Relaxed structures from a DFT study of these cases:
- the reaction Ni* + Cl* + Hhfac(g) → Ni(hfac)* + HCl(g) at the added Ni atom (originally bonded to 4 Cl) on NiCl2(10-14) with one added NiCl2 unit
- the reaction Ni(hfac)* + Cl* → NiCl(hfac)(g) at the added Ni atom (originally bonded to 4 Cl) on NiCl2(10-14) with one added NiCl2 unit
- the reaction Ni* + 2 Cl* → NiCl2(g) at the added Ni atom (originally bonded to 4 Cl) on NiCl2(10-14) with one added NiCl2 unit
- the reaction Ni* + 2 Cl* + Hhfac(g) → NiCl(hfac)(g) + HCl(g) at the added Ni atom (originally bonded to 4 Cl) on NiCl2(10-14) with one added NiCl2 unit
- the etch reaction NiCl2(s) + Hhfac(g) → NiCl(hfac)(g) + HCl(g) of bulk NiCl2 (R-3m)
- the added Ni atom (originally bonded to 4 Cl) carrying 1 hfac (the surface has 1 Cl fewer) on NiCl2(10-14) with one added NiCl2 unit

They can include metastable forms and reference structures, such as a clean host or a free molecule. Learned potentials proposed many of the starting structures, and made any amorphous part.

A slab (C5Cl49F6HNi25O2, net moment 50 μB), relaxed in r2SCAN+rVV10 with the first 18 atoms held:
88
Lattice="12.4831 0 0 -4.6805 11.5724 0 0 0 30" pbc="T T F"
Cl 9.55 1.821 6
Cl 6.689 3.749 6
Cl 3.828 5.678 6
Cl 0.968 7.607 6
Cl -1.893 9.536 6
Cl 7.73 11.464 6
Cl 4.924 1.132 6.312
Cl 2.064 3.06 6.312
Cl -0.797 4.989 6.312
Cl 8.825 6.918 6.312
Cl 5.965 8.847 6.312
Cl 3.104 10.775 6.312
Ni 7.295 1.563 6.384
Ni 4.435 3.492 6.384
Ni 1.574 5.42 6.384
Ni -1.287 7.349 6.384
Ni 8.336 9.278 6.384
Ni 5.475 11.207 6.384
Cl 2.515 0.643 8.749
Ni 4.865 1.043 8.712
Cl 7.225 1.457 8.702
Ni 1.998 2.97 8.718
Cl 4.362 3.382 8.701
Ni -0.86 4.899 8.731
Cl 1.498 5.311 8.702
Cl 6.414 6.431 8.745
Ni 8.766 6.825 8.723
Cl -1.36 7.239 8.703
Cl 3.552 8.366 8.747
Ni 5.905 8.761 8.716
Cl 8.265 9.167 8.701
Cl 0.692 10.288 8.749
Ni 3.045 10.691 8.714
Cl 5.404 11.102 8.702
Cl -0.354 2.575 8.769
Cl 9.278 4.497 8.772
Ni 2.475 0.578 11.14
Cl 4.822 0.971 11.1
Cl 1.961 2.905 11.104
Cl -0.904 4.836 11.131
Cl 3.997 5.973 11.138
Ni 6.361 6.366 11.129
Cl 8.712 6.763 11.114
Ni 3.506 8.3 11.136
Cl 5.857 8.693 11.104
Ni 0.648 10.218 11.137
Cl 2.995 10.623 11.104
Cl 0.134 0.164 11.154
Cl 9.751 2.1 11.246
Ni -0.388 2.506 11.17
Cl 6.872 4.031 11.163
Ni 9.229 4.427 11.175
Cl 1.147 7.884 11.157
Cl -1.706 9.807 11.176
Ni 0.056 0.04 13.466
Ni 6.758 3.959 13.504
Ni 3.912 5.849 13.462
Cl 6.281 6.282 13.535
Ni 1.072 7.771 13.473
Ni -1.766 9.708 13.5
Cl 2.434 0.493 13.558
Cl 7.303 1.632 13.642
Cl -0.395 2.401 13.579
Cl 4.478 3.606 13.585
Cl 9.109 4.348 13.573
Cl 3.437 8.203 13.554
Cl 0.601 10.137 13.556
Ni 9.734 1.987 13.655
Cl 5.607 11.296 13.712
Cl 1.655 5.576 13.822
Cl -1.172 7.521 13.882
Cl 8.472 9.438 13.886
Ni 7.401 1.911 15.9
O 6.602 3.687 15.978
F 4.153 5.789 15.962
Cl 9.58 2.078 16.054
O 5.816 0.986 16.42
C 5.479 3.88 16.549
F -0.997 11.039 16.532
F 6.171 6.147 16.685
C 4.767 1.56 16.805
C 5.123 5.355 16.818
F 2.43 1.156 17.049
C 4.554 2.934 16.957
C 3.635 0.605 17.223
H 3.618 3.272 17.377
F 4.625 5.5 18.051
F 3.77 0.307 18.527

A slab (C5Cl49F6HNi25O2, net moment 50 μB), relaxed in r2SCAN+rVV10 with the first 18 atoms held:
88
Lattice="12.4831 0 0 -4.6805 11.5724 0 0 0 30" pbc="T T F"
Cl 9.55 1.821 6
Cl 6.689 3.749 6
Cl 3.828 5.678 6
Cl 0.968 7.607 6
Cl -1.893 9.536 6
Cl 7.73 11.464 6
Cl 4.924 1.132 6.312
Cl 2.064 3.06 6.312
Cl -0.797 4.989 6.312
Cl 8.825 6.918 6.312
Cl 5.965 8.847 6.312
Cl 3.104 10.775 6.312
Ni 7.295 1.563 6.384
Ni 4.435 3.492 6.384
Ni 1.574 5.42 6.384
Ni -1.287 7.349 6.384
Ni 8.336 9.278 6.384
Ni 5.475 11.207 6.384
Ni 4.865 1.046 8.715
Cl 7.225 1.457 8.701
Ni 1.999 2.971 8.721
Cl 4.36 3.384 8.701
Ni -0.856 4.9 8.733
Cl 1.502 5.31 8.703
Ni 8.769 6.828 8.723
Cl -1.355 7.241 8.703
Cl 3.555 8.358 8.745
Ni 5.908 8.761 8.712
Cl 8.267 9.172 8.699
Cl 0.691 10.287 8.747
Ni 3.045 10.689 8.71
Cl 5.404 11.103 8.701
Cl 2.511 0.642 8.755
Cl -0.354 2.572 8.773
Cl 9.283 4.501 8.78
Cl 6.416 6.434 8.754
Ni 2.479 0.58 11.141
Cl 4.822 0.98 11.102
Cl 1.96 2.901 11.111
Cl -0.889 4.837 11.133
Ni 6.375 6.375 11.145
Cl 8.728 6.781 11.11
Ni 3.513 8.297 11.129
Cl 5.864 8.703 11.097
Ni 0.654 10.224 11.131
Cl 3 10.626 11.092
Cl 0.117 0.149 11.178
Ni -0.398 2.503 11.17
Cl 6.878 4.05 11.167
Ni 9.239 4.446 11.185
Cl 4.011 5.963 11.2
Cl 1.154 7.883 11.174
Cl -1.708 9.811 11.185
Cl 9.74 2.118 11.267
Ni 0.098 0.062 13.491
Ni 6.803 3.947 13.483
Ni 3.977 5.899 13.542
Cl 6.336 6.324 13.542
Ni 1.094 7.805 13.496
Cl 3.472 8.265 13.525
Ni -1.748 9.723 13.507
Cl 0.619 10.16 13.532
Cl 2.447 0.504 13.56
Cl -0.399 2.365 13.563
Cl 9.164 4.411 13.59
Ni 9.667 2.068 13.692
Cl 5.524 11.243 13.699
Cl 7.356 1.748 13.756
Cl 4.554 3.704 13.891
Cl 1.717 5.648 13.946
Cl -1.159 7.541 13.879
Cl 8.474 9.479 13.952
Ni 4.906 11.31 15.929
Cl 9.9 1.925 16.063
F 4.365 6.315 16.171
O 3.03 11.113 16.258
O 5.326 9.499 16.381
F 0.448 11.267 16.54
F 0.307 9.103 16.57
F 6.306 7.125 16.717
C 4.466 8.633 16.692
C 2.491 10.047 16.654
C 3.093 8.806 16.847
C 5.011 7.219 16.958
C 1.001 10.166 17.026
H 2.488 7.964 17.153
F 4.779 6.856 18.227
F 0.875 10.183 18.364

A slab (C5Cl49F6HNi25O2, net moment 50 μB), relaxed in r2SCAN+rVV10 with the first 18 atoms held:
88
Lattice="12.4831 0 0 -4.6805 11.5724 0 0 0 30" pbc="T T F"
Cl 9.55 1.821 6
Cl 6.689 3.749 6
Cl 3.828 5.678 6
Cl 0.968 7.607 6
Cl -1.893 9.536 6
Cl 7.73 11.464 6
Cl 4.924 1.132 6.312
Cl 2.064 3.06 6.312
Cl -0.797 4.989 6.312
Cl 8.825 6.918 6.312
Cl 5.965 8.847 6.312
Cl 3.104 10.775 6.312
Ni 7.295 1.563 6.384
Ni 4.435 3.492 6.384
Ni 1.574 5.42 6.384
Ni -1.287 7.349 6.384
Ni 8.336 9.278 6.384
Ni 5.475 11.207 6.384
Ni 4.866 1.045 8.717
Cl 7.224 1.459 8.703
Ni 2.006 2.972 8.719
Cl 4.362 3.386 8.702
Ni -0.858 4.899 8.72
Cl 1.499 5.315 8.701
Ni 8.765 6.828 8.72
Cl -1.36 7.241 8.701
Ni 5.905 8.76 8.719
Cl 8.265 9.17 8.701
Ni 3.046 10.689 8.717
Cl 5.403 11.101 8.702
Cl 2.519 0.641 8.757
Cl -0.343 2.57 8.758
Cl 9.274 4.496 8.76
Cl 6.415 6.431 8.758
Cl 3.554 8.36 8.757
Cl 0.696 10.285 8.756
Ni 2.476 0.577 11.148
Cl 4.824 0.976 11.107
Ni -0.378 2.508 11.149
Cl 1.969 2.907 11.107
Ni 9.231 4.433 11.148
Cl -0.897 4.839 11.108
Ni 6.37 6.375 11.149
Cl 8.724 6.769 11.108
Ni 3.509 8.297 11.148
Cl 5.859 8.701 11.108
Ni 0.65 10.22 11.147
Cl 2.999 10.623 11.107
Cl 0.126 0.163 11.171
Cl 9.761 2.097 11.219
Cl 6.867 4.047 11.219
Cl 4.006 5.964 11.17
Cl 1.149 7.884 11.179
Cl -1.702 9.806 11.179
Ni 0.064 0.054 13.488
Cl -0.391 2.428 13.549
Cl 9.192 4.378 13.534
Ni 3.929 5.864 13.487
Cl 6.3 6.332 13.549
Ni 1.084 7.784 13.5
Ni -1.772 9.709 13.501
Cl 2.429 0.492 13.56
Cl 7.36 1.656 13.595
Ni 9.747 2.021 13.6
Ni 6.8 4.006 13.6
Cl 3.448 8.221 13.56
Cl 0.599 10.144 13.563
Cl 4.526 3.675 13.833
Cl 5.613 11.361 13.835
Cl 1.679 5.599 13.886
Cl -1.168 7.523 13.899
Cl 8.463 9.441 13.889
O 9.403 2.209 15.782
O 7.096 3.759 15.782
Ni 7.442 1.783 15.857
F -0.523 4.053 16.28
F 7.837 6.825 16.299
C 9.807 3.123 16.566
C 7.789 4.478 16.567
F -0.634 1.918 16.662
F 5.901 5.912 16.66
C -1.183 3.096 16.944
C 7.196 5.848 16.951
C 9.049 4.174 17.075
Cl 6.69 0.669 17.466
H 9.507 4.856 17.775
F -1.039 3.329 18.256
F 7.347 6.059 18.266

A slab (C5Cl49F6HNi25O2, net moment 50 μB), relaxed in r2SCAN+rVV10 with the first 18 atoms held:
88
Lattice="12.4831 0 0 -4.6805 11.5724 0 0 0 30" pbc="T T F"
Cl 9.55 1.821 6
Cl 6.689 3.749 6
Cl 3.828 5.678 6
Cl 0.968 7.607 6
Cl -1.893 9.536 6
Cl 7.73 11.464 6
Cl 4.924 1.132 6.312
Cl 2.064 3.06 6.312
Cl -0.797 4.989 6.312
Cl 8.825 6.918 6.312
Cl 5.965 8.847 6.312
Cl 3.104 10.775 6.312
Ni 7.295 1.563 6.384
Ni 4.435 3.492 6.384
Ni 1.574 5.42 6.384
Ni -1.287 7.349 6.384
Ni 8.336 9.278 6.384
Ni 5.475 11.207 6.384
Ni 4.862 1.043 8.714
Cl 7.223 1.457 8.7
Ni 1.995 2.97 8.727
Cl 4.357 3.382 8.701
Ni -0.858 4.897 8.739
Cl 1.495 5.31 8.704
Cl 6.423 6.433 8.739
Ni 8.77 6.824 8.724
Cl -1.36 7.237 8.705
Cl 3.556 8.366 8.744
Ni 5.909 8.764 8.713
Cl 8.27 9.169 8.701
Cl 0.693 10.288 8.745
Ni 3.046 10.691 8.712
Cl 5.403 11.106 8.701
Cl 2.513 0.643 8.765
Cl -0.355 2.574 8.787
Cl 9.284 4.493 8.776
Cl 4.825 0.976 11.1
Cl 1.957 2.909 11.119
Cl 6.866 4.025 11.14
Cl -0.909 4.836 11.147
Cl 4.006 5.975 11.136
Ni 6.369 6.371 11.121
Cl 8.718 6.759 11.115
Ni 3.516 8.306 11.132
Cl 5.868 8.697 11.098
Ni 0.654 10.219 11.13
Cl 3.004 10.626 11.097
Cl 0.134 0.167 11.182
Ni 2.477 0.582 11.157
Ni -0.394 2.506 11.192
Ni 9.228 4.423 11.178
Cl 1.157 7.883 11.163
Cl -1.703 9.812 11.196
Cl 9.743 2.098 11.267
Ni 0.051 0.042 13.492
Ni 6.746 3.955 13.458
Ni 3.927 5.873 13.454
Cl 6.295 6.283 13.525
Ni 1.098 7.791 13.485
Cl 3.464 8.222 13.549
Ni -1.742 9.729 13.528
Cl 0.638 10.153 13.52
Cl 2.445 0.509 13.577
Cl -0.417 2.401 13.604
Cl 4.478 3.637 13.645
Cl 9.083 4.342 13.58
Cl 7.259 1.645 13.677
Ni 9.705 1.981 13.69
Cl 5.598 11.292 13.735
Cl 1.689 5.603 13.877
Cl -1.141 7.542 13.903
Cl 8.491 9.451 13.918
Ni 7.333 1.666 15.973
Cl 9.498 2.067 16.072
F 4.962 5.581 16.171
F -0.808 10.268 16.206
O 6.325 3.272 16.323
O 5.92 0.465 16.426
C 4.759 0.841 16.745
C 5.109 3.251 16.672
C 4.289 2.145 16.869
F 3.191 4.643 16.987
C 4.525 4.634 17.015
H 3.26 2.306 17.147
C -0.876 11.261 17.108
F 2.531 0.087 17.18
F 4.923 4.978 18.248
F -0.527 10.752 18.296
